Relaxed surfaces of ReMo5Al4N12 (Amm2)

Miller indices refer to the conventional cell with roughly a = 10.1 Å, b = 8.5 Å, c = 4.9 Å. A slab's termination, or an adsorbate's site, needn't be the most stable one. Unless it was free, the lattice is the bulk crystal's, which may come from another functional.

A (100) slab with Mo2N6Re beyond the crystal's formula (Al4Mo7N18Re2), relaxed in r2SCAN:
31
Lattice="4.9171 0 0 -2.4492 4.2637 0 0 0 27.3591" pbc="T T F"
N 1.647 0.02 7.465
N -0.803 1.438 7.465
N 1.611 2.784 7.475
Mo 3.302 0.001 8.578
Re 0.804 1.389 8.618
Mo -1.644 2.864 8.578
N 1.719 0.018 9.94
N -0.841 1.499 9.94
N 1.591 2.748 9.945
Al 2.468 1.422 11.15
Al 0.004 2.848 11.15
N 3.193 0.001 12.375
N 0.866 1.496 12.38
N -1.59 2.769 12.375
Mo 1.598 0.002 13.68
Mo -0.795 1.387 13.68
Mo 1.666 2.878 13.68
N 3.193 0.001 14.984
N 0.866 1.496 14.979
N -1.59 2.769 14.984
Al 2.468 1.422 16.209
Al 0.004 2.848 16.209
N 1.719 0.018 17.419
N -0.841 1.499 17.419
N 1.591 2.748 17.414
Re 0.804 1.389 18.741
Mo 3.302 0.001 18.781
Mo -1.644 2.864 18.781
N 1.647 0.02 19.894
N -0.803 1.438 19.894
N 1.611 2.784 19.884

A (100) slab with Al2Mo4N12Re2 beyond the crystal's formula (Al10Mo14N36Re4), relaxed in r2SCAN:
64
Lattice="4.9265 0 0 0 8.5112 0 0 0 29.8499" pbc="T T F"
Al 4.909 5.699 7.671
N 0.75 4.299 8.603
N 3.335 5.679 8.635
N 0.805 7.054 8.61
N 0.839 1.413 8.671
N 3.304 2.867 8.689
N 3.25 8.494 8.699
Re 1.62 0 9.823
Mo 4.126 1.402 9.821
Mo 1.665 2.85 9.81
Re 4.063 4.242 9.905
Mo 1.671 5.654 9.886
Mo 4.101 7.134 9.917
N 3.163 0.016 11.193
N 0.881 1.471 11.16
N 3.332 2.77 11.183
N 0.735 4.239 11.181
N 3.336 5.727 11.213
N 0.881 7.046 11.182
Al 2.462 1.426 12.391
Al 0.01 2.818 12.393
Al 0.003 5.672 12.408
Al 2.456 7.099 12.409
N 1.726 0.001 13.624
N 4.063 1.491 13.617
N 1.598 2.759 13.617
N 4.196 4.251 13.619
N 1.594 5.75 13.616
N 4.059 7.016 13.618
Mo 3.323 0 14.925
Mo 0.801 1.382 14.925
Mo 3.267 2.869 14.925
Mo 0.86 4.252 14.925
Mo 3.263 5.637 14.925
Mo 0.798 7.127 14.925
N 1.726 0.001 16.226
N 4.063 1.491 16.232
N 1.598 2.759 16.233
N 4.196 4.251 16.231
N 1.594 5.75 16.234
N 4.059 7.016 16.232
Al 0.003 5.672 17.442
Al 2.456 7.099 17.441
Al 2.462 1.426 17.459
Al 0.01 2.818 17.457
N 3.336 5.727 18.637
N 3.163 0.016 18.657
N 0.881 1.471 18.69
N 3.332 2.77 18.667
N 0.735 4.239 18.668
N 0.881 7.046 18.668
Re 4.063 4.242 19.945
Mo 4.101 7.134 19.933
Re 1.62 0 20.027
Mo 4.126 1.402 20.029
Mo 1.665 2.85 20.04
Mo 1.671 5.654 19.964
N 0.839 1.413 21.179
N 3.304 2.867 21.161
N 0.75 4.299 21.247
N 3.335 5.679 21.215
N 0.805 7.054 21.24
N 3.25 8.494 21.151
Al 4.909 5.699 22.179

A (100) slab with Mo4N10Re2 beyond the crystal's formula (Al8Mo14N34Re4), relaxed in r2SCAN:
60
Lattice="4.9265 0 0 0 8.5112 0 0 0 27.3591" pbc="T T F"
N 3.242 0 7.485
N 0.851 1.463 7.468
N 3.303 2.89 7.476
N 3.303 5.621 7.476
N 0.851 7.048 7.468
Re 1.619 0 8.619
Mo 4.12 1.402 8.6
Mo 1.647 2.823 8.586
Re 4.015 4.256 8.607
Mo 1.647 5.688 8.586
Mo 4.12 7.11 8.6
N 3.18 0 9.947
N 0.706 4.256 9.877
N 0.879 1.475 9.952
N 3.333 2.77 9.957
N 3.333 5.741 9.957
N 0.879 7.036 9.952
Al 0.011 2.842 11.141
Al 0.011 5.67 11.141
Al 2.47 1.424 11.161
Al 2.47 7.087 11.161
N 1.734 0 12.38
N 4.069 1.495 12.376
N 1.602 2.767 12.373
N 4.203 4.256 12.373
N 1.602 5.745 12.373
N 4.069 7.017 12.376
Mo 3.332 0 13.68
Mo 0.806 1.385 13.68
Mo 3.272 2.874 13.68
Mo 0.868 4.256 13.68
Mo 3.272 5.637 13.68
Mo 0.806 7.126 13.68
N 1.734 0 14.979
N 4.069 1.495 14.983
N 1.602 2.767 14.986
N 4.203 4.256 14.986
N 1.602 5.745 14.986
N 4.069 7.017 14.983
Al 2.47 1.424 16.198
Al 0.011 2.842 16.218
Al 0.011 5.67 16.218
Al 2.47 7.087 16.198
N 3.18 0 17.412
N 0.879 1.475 17.407
N 3.333 2.77 17.403
N 3.333 5.741 17.403
N 0.879 7.036 17.407
N 0.706 4.256 17.482
Re 1.619 0 18.74
Mo 4.12 1.402 18.76
Mo 1.647 2.823 18.774
Re 4.015 4.256 18.752
Mo 1.647 5.688 18.774
Mo 4.12 7.11 18.76
N 3.242 0 19.874
N 0.851 1.463 19.891
N 3.303 2.89 19.883
N 3.303 5.621 19.883
N 0.851 7.048 19.891
